Relaxed structures: CdHf on amorphous ZrO2

The learned potential PET-MAD made the oxide and the electrode by melting and quenching. DFT then relaxed the atoms toward forces of 0.1 eV/Å.

A periodic stack of oxide and electrode (Cd28Hf27O84Zr42), relaxed in r2SCAN:
181
Lattice="10.5 0 0 0 10.5 0 0 0 26.8397" pbc="T T T"
Zr 6.343 8.131 0.038
Zr 0.574 9.943 0.007
O 10.422 4.993 0.267
Zr 8.039 1.435 0.388
Zr 3.8 10.266 0.44
Zr 3.841 3.099 0.655
O 7.274 9.89 0.86
O 7.454 3.405 0.972
O 9.985 2.014 1.242
O 5.782 6.436 1.167
O 1.949 2.65 1.277
Zr 9.835 6.59 1.254
O 4.794 8.764 1.343
O 2.042 10.455 1.507
O 2.32 7.448 1.724
O 4.63 1.339 1.788
O 10.253 9.577 1.926
O 4.168 4.529 2.031
Zr 4.113 7.025 2.421
O 7.716 1.308 2.529
O 8.764 5.196 2.487
O 8.17 7.645 2.548
Zr 8.281 9.597 2.639
Zr 0.997 1.724 2.772
Zr 8.142 3.336 2.983
Zr 1.405 8.687 3.087
O 0.052 7.115 3.176
Zr 5.666 1.038 3.585
O 3.478 8.559 3.733
O 10.026 2.85 3.823
O 6.12 3.127 3.777
O 6.567 9.76 3.822
O 2.517 2.7 3.894
O 1.251 0.139 4.025
Zr 4.112 4.269 4.022
O 2.701 5.778 4.01
O 5.229 6.059 4.192
Zr 8.795 6.403 4.197
O 9.169 9.842 4.534
O 4.105 0.61 4.831
O 8.143 4.37 4.883
O 1.331 8.385 5.323
O 7.58 7.522 5.436
O 6.854 1.216 5.528
O 10.3 5.769 5.453
Zr 3.506 9.24 5.645
Zr 1.828 6.194 5.701
Zr 2.739 1.982 5.792
O 4.442 3.159 5.755
Zr 10.204 3.657 5.776
Zr 7.482 9.759 5.804
Zr 0.275 10.241 5.905
O 0.596 1.791 6.037
Zr 5.668 6.917 6.048
Zr 6.719 3.199 6.076
O 1.77 4.164 6.07
O 3.587 7.19 6.286
O 5.503 9.012 6.256
O 2.321 0.043 6.651
O 5.993 5.04 6.805
O 8.669 3.017 6.997
O 9.107 9.999 7.034
Hf 6.02 5.025 8.817
Cd 8.843 6.463 8.842
Hf 8.65 3.506 8.924
Cd 0.909 4.89 8.949
Cd 6.018 1.986 9.026
Cd 6.026 7.942 9.094
Cd 9.11 9.257 9.347
Cd 3.441 3.334 9.358
Cd 0.947 7.54 10.218
Cd 3.424 5.968 10.539
Cd 8.696 1.246 10.842
Cd 1.182 2.699 11.034
Cd 3.999 8.734 11.122
Cd 0.794 10.236 11.241
Cd 6.884 3.603 11.338
Cd 4.137 1.172 11.359
Cd 7.139 6.484 11.417
Cd 6.983 9.438 11.525
Cd 9.798 4.891 11.554
Cd 9.898 7.299 12.87
Cd 1.99 5.032 13.119
Cd 4.515 3.473 13.282
Cd 6.925 1.669 13.441
Hf 9.822 2.66 13.396
Hf 4.703 6.669 13.415
Hf 2.063 8.475 13.367
Hf 9.315 10.227 13.517
Hf 2.08 1.026 13.588
Hf 7.464 4.933 13.905
Hf 4.928 9.746 13.851
Hf 7.402 7.952 14.166
Hf 10.285 5.153 15.195
Cd 4.949 1.74 15.642
Hf 2.332 3.287 15.679
Hf 2.488 6.621 15.787
Hf 10.385 8.422 15.772
Hf 0.045 1.139 15.916
Hf 8.126 3.001 15.941
Hf 7.424 10.399 15.892
Hf 5.119 4.905 16.03
Hf 2.794 9.762 16.027
Hf 5.225 7.893 16.253
Hf 7.939 6.153 16.604
Hf 0.253 3.379 17.927
Cd 2.92 1.532 18.055
Cd 8.376 8.739 18.084
Hf 0.168 6.517 18.216
Cd 5.351 10.316 18.163
Hf 2.925 4.737 18.294
Cd 0.611 10.033 18.366
Hf 8.441 1.442 18.545
Hf 5.568 2.915 18.569
Hf 3.026 7.968 18.574
Cd 8.132 4.365 18.841
Cd 5.739 6.157 18.768
O 1.363 3.183 19.73
O 2.472 6.275 19.805
O 10.169 6.484 20.326
O 7.289 7.885 20.284
O 3.4 8.665 20.471
O 5.539 2.699 20.597
O 8.576 1.273 20.69
Zr 0.218 1.796 20.8
Zr 0.852 4.908 20.764
O 1.01 10.396 20.771
Zr 7.661 9.79 20.892
O 5.739 10.193 21.096
Zr 7.383 3.028 21.42
Zr 8.428 6.778 21.439
O 5.014 5.525 21.635
Zr 3.51 6.873 21.647
O 9.295 8.661 21.71
Zr 3.854 10.335 21.672
O 2.881 1.719 21.765
Zr 4.039 3.515 21.781
O 10.212 3.625 21.839
O 2.425 4.946 22.136
O 7.791 4.908 22.206
Zr 0.59 9.296 22.4
O 1.84 7.717 22.636
O 4.413 8.521 22.834
O 0.141 1.041 22.969
O 5.759 3.473 23.042
O 6.981 7.387 22.992
O 7.686 10.321 23.001
O 8.26 2.42 23.171
O 4.962 0.59 23.438
O 2.401 10.112 23.415
Zr 6.078 5.672 23.594
O 9.595 6.227 23.604
O 3.963 6.248 23.83
Zr 6.12 9.282 23.791
Zr 1.968 1.591 23.896
O 3.407 3.099 23.858
Zr 9.227 4.09 23.853
Zr 8.961 0.775 24.289
O 10.161 9.295 24.275
O 0.762 3.696 24.371
Zr 2.375 5.021 24.471
Zr 3.001 8.21 24.497
Zr 5.371 2.171 24.658
O 7.538 4.729 24.856
Zr 9.205 7.626 25.012
O 1.799 6.773 25.128
O 7.535 8.754 25.199
O 6.983 1.242 25.43
O 9.256 2.662 25.531
O 5.894 6.549 25.462
O 4.91 9.1 25.546
O 1.185 1.239 25.681
O 3.992 1.424 26.041
O 5.275 3.757 26.111
O 2.382 9.322 26.079
O 9.289 0.178 26.236
O 2.535 4.102 26.237
Zr 0.551 3.175 26.596
O 10.385 7.99 26.641
Zr 6.749 5.074 26.762
O 8.187 6.71 26.768

A periodic stack of oxide and electrode (Cd28Hf27O84Zr42), relaxed in r2SCAN:
181
Lattice="10.5 0 0 0 10.5 0 0 0 26.4844" pbc="T T T"
Zr 3.397 8.607 0.068
Zr 7.928 2.423 0.207
Zr 1.937 5.62 0.35
O 0.754 0.662 0.505
Zr 2.034 2.254 0.705
O 8.559 0.545 0.785
O 6.029 1.694 0.766
O 6.254 4.457 0.79
O 4.231 6.621 0.853
O 7.603 6.722 1.111
O 1.827 7.563 1.068
O 6.541 9.126 1.25
O 0.168 5.72 1.546
O 2.552 4.102 1.746
Zr 4.798 3.525 1.772
O 9.344 8.863 1.771
O 3.437 1.336 1.887
Zr 8.777 5.12 1.91
O 8.75 2.916 2.041
O 3.936 8.956 2.13
Zr 5.285 0.159 2.167
Zr 10.005 0.39 2.205
O 0.978 1.966 2.654
Zr 0.343 7.557 2.775
Zr 7.527 8.24 2.91
Zr 3.981 7.051 2.992
O 1.011 9.657 2.983
O 5.569 2.283 3.136
O 4.599 5.039 3.214
O 9.017 6.742 3.205
O 2.031 6.338 3.511
Zr 2.351 0.689 3.594
O 5.961 7.19 3.648
O 6.698 10.1 3.558
O 7.591 4.472 3.72
Zr 1.743 4.171 3.829
O 10.279 4.205 3.837
O 9.075 0.813 3.915
O 4.25 0.214 4.159
Zr 8.836 2.823 4.212
O 2.972 2.618 4.354
Zr 6.383 5.527 4.825
O 8.343 8.695 4.778
O 3.637 7.817 4.908
O 0.259 7.593 4.995
Zr 4.96 2.428 5.065
O 7.155 2 5.377
O 1.919 0.171 5.541
Zr 7.591 10.456 5.455
O 2.033 4.861 5.698
Zr 1.921 6.838 5.744
O 5.306 4.21 5.792
O 10.027 2.321 5.9
Zr 3.824 9.632 5.986
O 7.638 6.36 6.142
O 5.898 9.635 6.348
Zr 9.091 7.696 6.396
O 4.263 1.271 6.59
Zr 0.516 0.89 6.809
O 9.495 9.993 6.814
O 2.399 8.427 7.017
Cd 8.341 2.468 7.533
Cd 1.744 3.808 8.097
Hf 3.664 1.426 8.408
Hf 5.946 9.616 8.416
Cd 0.085 6.329 8.484
Cd 7.751 4.977 8.592
Hf 2.883 8.714 8.876
Hf 8.802 10.154 8.917
Cd 4.64 4.027 9.663
Hf 6.698 1.889 9.794
Cd 1.18 0.405 9.878
Cd 5.346 6.991 9.904
Cd 2.454 5.964 9.987
Hf 8.233 7.52 10.096
Hf 9.693 2.499 10.2
Cd 4.131 0.189 10.826
Hf 0.584 8.132 11.078
Hf 2.188 3.262 11.238
Cd 10.004 5.228 11.189
Hf 7.043 4.716 11.469
Hf 6.804 9.862 11.5
Hf 3.387 8.092 11.883
Hf 9.575 10.494 12.297
Hf 4.08 5.301 12.426
Hf 4.964 2.401 12.461
Hf 7.805 2.167 12.676
Hf 2.05 0.716 12.811
Cd 6.157 7.3 12.951
Hf 9.097 7.706 13.135
Cd 0.119 2.866 13.381
Hf 1.329 5.942 13.378
Cd 4.575 9.899 13.783
Hf 1.349 8.766 13.929
Cd 8.878 4.989 14.15
Hf 2.9 3.511 14.34
Hf 6.011 4.452 14.434
Hf 7.492 10.022 14.457
Hf 3.883 6.638 15.118
Hf 10.288 0.327 15.264
Cd 5.382 1.689 15.395
Cd 7.078 7.258 15.687
Cd 8.179 2.474 15.799
Cd 2.692 0.754 15.887
Hf 9.961 7.845 15.994
Cd 1.493 5.58 16.477
Cd 5.081 9.33 16.543
Cd 0.49 2.87 16.554
Cd 2.287 8.425 16.915
Cd 3.923 3.862 17.012
Cd 9.132 5.151 17.164
Cd 6.306 5.163 17.338
Cd 7.99 9.914 17.313
Cd 0.394 10.307 18.04
Cd 10.24 7.334 18.854
Hf 3.409 6.556 19.094
O 7.404 3.055 19.694
O 5.342 6.562 19.724
O 7.429 9.88 19.68
O 3.424 4.612 19.769
O 3.551 8.36 20.116
Zr 5.657 4.358 20.171
Zr 6.711 1.215 20.33
O 4.978 2.432 20.405
O 1.811 6.503 20.35
O 0.435 2.731 20.457
Zr 5.752 8.418 20.529
O 0.43 10.141 20.531
O 10.17 5.019 20.907
O 5.201 10.387 20.896
Zr 8.957 3.344 20.973
Zr 1.757 4.415 20.98
O 7.627 7.795 21.112
Zr 8.973 9.521 21.1
O 8.735 1.242 21.208
Zr 1.817 8.538 21.155
O 7.461 4.906 21.429
Zr 8.95 6.425 21.664
Zr 0.956 1.279 21.761
O 2.613 2.559 21.899
O 2.542 10.462 21.919
Zr 4.217 1.271 22.085
O 4.992 5.016 22.107
O 10.196 8.143 22.245
O 6.497 1.863 22.325
O 5.231 7.887 22.436
O 2.478 5.058 22.71
O 7.625 9.824 22.692
O 2.241 7.644 22.96
O 8.529 3.338 23.071
O 10.229 0.471 23.186
Zr 6.362 3.926 23.243
O 0.666 3.259 23.312
Zr 3.994 6.364 23.402
Zr 8.158 1.209 23.582
O 9.424 6.01 23.571
O 4.476 2.799 23.701
O 4.79 0.157 23.763
Zr 6.048 9.053 23.941
Zr 2.554 3.513 24.181
Zr 0.445 7.645 24.156
O 5.925 5.43 24.484
Zr 9.933 4.252 24.645
O 2.247 1.488 24.928
O 6.794 2.576 24.858
O 4.555 7.79 25.009
O 7.122 0.029 25.098
Zr 0.657 0.24 25.061
O 3.184 5.357 25.093
O 9.378 1.916 25.185
O 7.12 7.855 25.213
O 9.779 9.035 25.152
O 1.834 9.058 25.187
O 0.596 6.066 25.32
Zr 5.019 1.472 25.397
O 1.177 3.728 25.923
O 3.851 2.93 26.318
O 8.774 4.344 26.302
Zr 6.037 6.326 26.308
Zr 8.132 9.167 26.443
O 4.392 10.323 26.444

A periodic stack of oxide and electrode (Cd28Hf27O84Zr42), relaxed in r2SCAN:
181
Lattice="10.5 0 0 0 10.5 0 0 0 25.8949" pbc="T T T"
O 4.673 2.244 0.046
O 2.708 0.177 0.446
Zr 9.988 3.839 0.423
Zr 3.799 7.088 0.503
Zr 8.928 8.864 0.462
O 1.266 2.572 0.632
Zr 7.001 5.524 0.598
O 5.037 8.792 0.613
O 8.646 2.128 0.688
O 2.043 7.998 1.045
Zr 6.551 2.177 1.148
O 0.103 10.245 1.115
O 7.488 7.583 1.309
O 0.861 4.954 1.374
O 5.24 5.995 1.416
O 3.338 3.801 1.73
O 8.632 5.139 1.808
O 10.003 7.668 1.789
O 8.039 10.02 1.838
O 5.371 0.687 1.954
O 6.324 3.975 2.166
Zr 2.076 9.699 2.208
Zr 9.525 1.021 2.446
Zr 6.132 9.176 2.379
Zr 1.209 6.558 2.501
O 9.986 3.065 2.613
O 3.359 6.681 2.66
Zr 1.652 3.18 2.769
O 1.28 0.991 3.024
O 7.589 1.877 3.118
Zr 4.498 4.818 3.148
O 3.968 9.414 3.131
Zr 8.568 7.12 3.227
Zr 8.049 3.892 3.412
O 2.02 4.924 3.75
O 6.538 7.702 3.685
O 1.562 8.477 3.822
O 3.981 2.904 4.021
O 0.014 6.393 4.147
Zr 4.553 0.897 4.226
O 6.411 10.255 4.242
O 9.503 0.56 4.388
O 8.22 5.604 4.41
Zr 3.441 7.619 4.604
O 1.028 2.852 4.812
O 6.279 4.197 4.843
O 4.275 5.769 4.935
O 8.813 8.307 4.888
O 2.909 0.507 5.213
Zr 0.958 0.855 5.237
Zr 7.678 1.302 5.325
O 8.637 3.169 5.279
Zr 0.984 4.729 5.609
O 5.636 1.747 5.709
O 4.7 8.592 5.692
Zr 6.748 8.579 5.674
Zr 0 7.735 5.873
Zr 4.823 3.735 6.139
O 1.971 6.807 6.052
Zr 7.887 4.849 6.359
O 0.505 9.657 6.395
O 6.925 6.66 6.516
O 2.766 4.149 6.596
O 9.901 5.756 6.611
O 7.49 10.26 6.625
Cd 9.798 2.42 7.527
O 4.864 5.38 7.742
Hf 2.921 6.056 7.832
Hf 10.337 10.225 8.181
Hf 2.045 3.136 8.284
Hf 6.169 7.051 8.342
Cd 4.187 9.167 8.311
Hf 10.255 5.131 8.627
Hf 7.183 10.157 8.607
Cd 4.587 1.551 8.665
Cd 7.34 2.762 8.869
Cd 9.022 7.863 8.924
Cd 1.332 7.839 9.566
Cd 2.185 0.138 9.741
Hf 4.854 4.346 9.651
Cd 7.715 5.336 10.057
Cd 0.146 2.225 10.454
Cd 4.141 7.122 10.523
Hf 1.97 4.957 10.679
Cd 5.119 10.449 11.051
Hf 7.269 8.325 11.167
Cd 8.005 1.058 11.283
Cd 3.004 2.34 11.274
Hf 10.235 9.656 11.482
Cd 9.829 6.6 11.659
Hf 8.943 3.76 12.324
Hf 5.675 2.785 12.391
Cd 1.964 7.469 12.409
Cd 6.729 5.752 12.649
Hf 2.655 10.296 12.925
Cd 4.948 8.292 12.964
Hf 3.965 5.355 13.057
Hf 0.219 1.39 13.487
Cd 1.035 4.835 13.664
Hf 8.24 9.67 13.721
Hf 3.211 2.594 14.226
Cd 7.755 2.033 14.339
Hf 5.233 0.291 14.545
Cd 8.804 6.275 14.494
Hf 0.385 8.828 14.481
Hf 5.774 4.274 15.168
Hf 3.086 7.482 15.309
Hf 6.21 7.495 15.366
Cd 9.982 3.542 15.723
Cd 2.38 0.272 15.81
Cd 9.833 0.554 16.24
Cd 2.841 4.592 16.267
Cd 0.451 6.146 16.497
Cd 7.052 10.37 16.722
Cd 8.929 8.29 17.018
Hf 4.608 2.058 17.054
Cd 7.657 2.589 17.189
Hf 4.386 9.266 17.328
Hf 7.754 5.584 17.395
Hf 4.818 6.147 17.669
Hf 1.436 8.689 17.748
O 3.811 2.209 18.918
O 0.912 10.429 18.851
O 1.056 4.148 19.139
O 4.552 9.763 19.312
O 8.092 5.24 19.376
O 1.582 7.472 19.358
Zr 9.513 0.368 19.491
Zr 2.762 0.455 19.572
O 4.07 5.624 19.628
Zr 2.901 3.872 19.703
O 5.746 7.464 19.662
O 7.576 0.107 19.857
O 8.988 2.255 20.034
Zr 9.784 4.216 19.959
Zr 3.595 7.787 20.045
Zr 6.299 5.577 20.473
Zr 6.164 9.386 20.556
O 1.92 2.006 20.827
O 6.011 3.658 20.968
O 10.196 5.996 20.963
O 9.864 9.406 21.029
O 2.423 9.493 21.015
Zr 0.568 7.755 21.067
Zr 7.064 1.88 21.193
O 5.575 0.672 21.378
O 2.735 4.332 21.682
O 4.699 8.527 21.806
O 10.065 3.673 21.961
O 2.34 7.227 22.055
O 7.261 8.414 22.058
O 7.76 5.418 22.36
O 5.198 6.057 22.388
Zr 1.41 3.01 22.535
O 8.284 0.607 22.562
O 10.125 7.537 23.048
Zr 3.045 9.106 22.959
Zr 8.909 9.213 22.998
O 7.225 2.741 23.07
Zr 9.692 5.49 23.064
Zr 3.134 5.684 23.313
Zr 6.219 4.46 23.488
Zr 5.901 7.875 23.546
O 1.219 4.843 23.645
O 1.481 10.012 23.773
O 4.273 4.018 23.864
O 4.737 9.828 23.939
O 2.281 2.087 24.151
O 3.774 7.534 24.232
Zr 8.247 1.601 24.384
O 10.156 2.406 24.497
O 7.719 8.479 24.581
O 6.203 6.222 24.74
O 9.477 10.302 24.767
O 9.145 5.174 25.023
Zr 0.93 0.778 25.218
O 6.713 0.775 25.448
O 6.864 3.735 25.454
O 3.029 5.477 25.46
Zr 3.114 3.413 25.612
Zr 4.671 0.201 25.716
